Relaxed crystal structures

InTeCl (P21/c), relaxed in r2SCAN+rVV10:
{"group": "P2_1/c", "cell": {"a": 7.413, "b": 14.212, "c": 7.06, "beta": 93.99}, "sites": [["In", "4e", 0.1777, 0.1889, 0.3679], ["In", "4e", 0.2066, 0.0246, 0.8728], ["Te", "4e", 0.1598, -0.0018, 0.2658], ["Te", "4e", 0.3988, 0.1725, 0.7264], ["Cl", "4e", 0.0663, 0.7342, 0.4749], ["Cl", "4e", 0.3897, 0.6025, 0.2665]]}

Cd7In2Te10 (C2), relaxed in r2SCAN+rVV10:
{"group": "C2", "cell": {"a": 14.422, "b": 6.42, "c": 14.332, "beta": 89.52}, "sites": [["In", "4c", 0.6999, 0, 0.0945], ["Cd", "4c", 0.4075, 0.0113, 0.1874], ["Cd", "4c", 0.0998, 0.0283, 0.2901], ["Cd", "4c", 0.8022, 0.0045, 0.3978], ["Cd", "2b", 0, 0.5156, 0.5], ["Te", "4c", 0.3623, 0.2878, 0.0404], ["Te", "4c", 0.0492, 0.2407, 0.1287], ["Te", "4c", 0.7531, 0.2609, 0.2449], ["Te", "4c", 0.4535, 0.2579, 0.3438], ["Te", "4c", 0.15, 0.2571, 0.4493]]}

Cd9Te8Cl2 (C2), relaxed in r2SCAN+rVV10:
{"group": "C2", "cell": {"a": 14.386, "b": 6.309, "c": 14.321, "beta": 88}, "sites": [["Cd", "4c", 0.7113, -0.0349, 0.0839], ["Cd", "4c", 0.4065, 0.0066, 0.1837], ["Cd", "4c", 0.1105, 0, 0.2935], ["Cd", "4c", 0.8055, 0.0097, 0.3964], ["Cd", "2b", 0, 0.5129, 0.5], ["Te", "4c", 0.3732, 0.2564, 0.0307], ["Cl", "4c", 0.0612, 0.2626, 0.1617], ["Te", "4c", 0.7586, 0.2382, 0.2373], ["Te", "4c", 0.4559, 0.2484, 0.3409], ["Te", "4c", 0.1517, 0.254, 0.4473]]}

Cd5In2Te8 (I-4m2), relaxed in r2SCAN+rVV10:
{"group": "I-4m2", "cell": {"a": 9.068, "c": 12.705}, "sites": [["Cd", "2b", 0, 0, 0.5], ["Cd", "8h", 0.2671, 0.7671, 0.25], ["In", "4f", 0, 0.5, -0.0095], ["Te", "8i", 0.2271, 0, 0.1095], ["Te", "8i", 0.2526, 0, 0.6287]]}

Cd7In2Te10 (C2), relaxed in HSE06+D3:
{"group": "C2", "cell": {"a": 14.175, "b": 6.339, "c": 14.171, "beta": 89.83}, "sites": [["In", "4c", 0.6995, 0, 0.0932], ["Cd", "4c", 0.4075, 0.0118, 0.1859], ["Cd", "4c", 0.0997, 0.0295, 0.2885], ["Cd", "4c", 0.8027, 0.0054, 0.3977], ["Cd", "2b", 0, 0.5166, 0.5], ["Te", "4c", 0.3645, 0.2936, 0.0394], ["Te", "4c", 0.0481, 0.2375, 0.1255], ["Te", "4c", 0.7531, 0.2604, 0.2441], ["Te", "4c", 0.4539, 0.2569, 0.343], ["Te", "4c", 0.1499, 0.2567, 0.4486]]}

Cd7In2Te10 (C2), relaxed in r2SCAN+rVV10:
{"group": "C2", "cell": {"a": 12.898, "b": 12.874, "c": 16.27, "beta": 101.55}, "sites": [["Cd", "2a", 0, 0.0319, 0], ["Cd", "2a", 0, 0.5, 0], ["Cd", "4c", 0.2341, 0.2654, 0.0006], ["Cd", "4c", 0.3005, 0.5163, 0.1996], ["In", "4c", 0.0473, 0.2654, 0.1889], ["In", "4c", 0.5519, 0.2663, 0.2069], ["Cd", "4c", 0.1068, 0.0077, 0.3969], ["Cd", "4c", 0.0902, 0.5238, 0.394], ["Cd", "4c", 0.3572, 0.2576, 0.3957], ["Cd", "4c", 0.3412, 0.7733, 0.3981], ["Te", "4c", 0.164, 0.1289, 0.1111], ["Te", "4c", 0.1482, 0.6423, 0.0972], ["Te", "4c", 0.4005, 0.3899, 0.097], ["Te", "4c", 0.3915, 0.9016, 0.1103], ["Te", "4c", 0.4332, 0.1295, 0.2824], ["Te", "4c", 0.4528, 0.6437, 0.3011], ["Te", "4c", 0.1978, 0.3881, 0.2995], ["Te", "4c", 0.2079, 0.9022, 0.2853], ["Te", "4c", 0.2522, 0.1396, 0.501], ["Te", "2b", 0, 0.8899, 0.5], ["Te", "2b", 0, 0.3933, 0.5]]}

Cd7In2Te10 (C2), relaxed in r2SCAN+rVV10:
{"group": "C2", "cell": {"a": 14.425, "b": 6.425, "c": 28.636, "beta": 89.46}, "sites": [["Cd", "2a", 0, 0, 0], ["In", "4c", 0.7025, -0.0016, 0.047], ["In", "4c", 0.1066, -0.0117, 0.1421], ["Cd", "4c", 0.8137, -0.0016, 0.1891], ["Cd", "4c", 0.5059, 0.0144, 0.2397], ["Cd", "4c", 0.2081, -0.0067, 0.2944], ["Cd", "4c", 0.9065, 0.0009, 0.3447], ["Cd", "4c", 0.6038, -0.0039, 0.3968], ["Cd", "4c", 0.302, -0.0002, 0.4483], ["Cd", "2b", 0, -0.0032, 0.5], ["Te", "4c", 0.3545, 0.2305, 0.0312], ["Te", "4c", 0.043, 0.2741, 0.0749], ["Te", "4c", 0.769, 0.2749, 0.1156], ["Te", "4c", 0.4555, 0.2293, 0.1591], ["Te", "4c", 0.1594, 0.2481, 0.2176], ["Te", "4c", 0.8594, 0.2461, 0.2672], ["Te", "4c", 0.5563, 0.2432, 0.3194], ["Te", "4c", 0.2556, 0.2464, 0.3707], ["Te", "4c", 0.9526, 0.2449, 0.4228], ["Te", "4c", 0.6512, 0.2453, 0.4739]]}
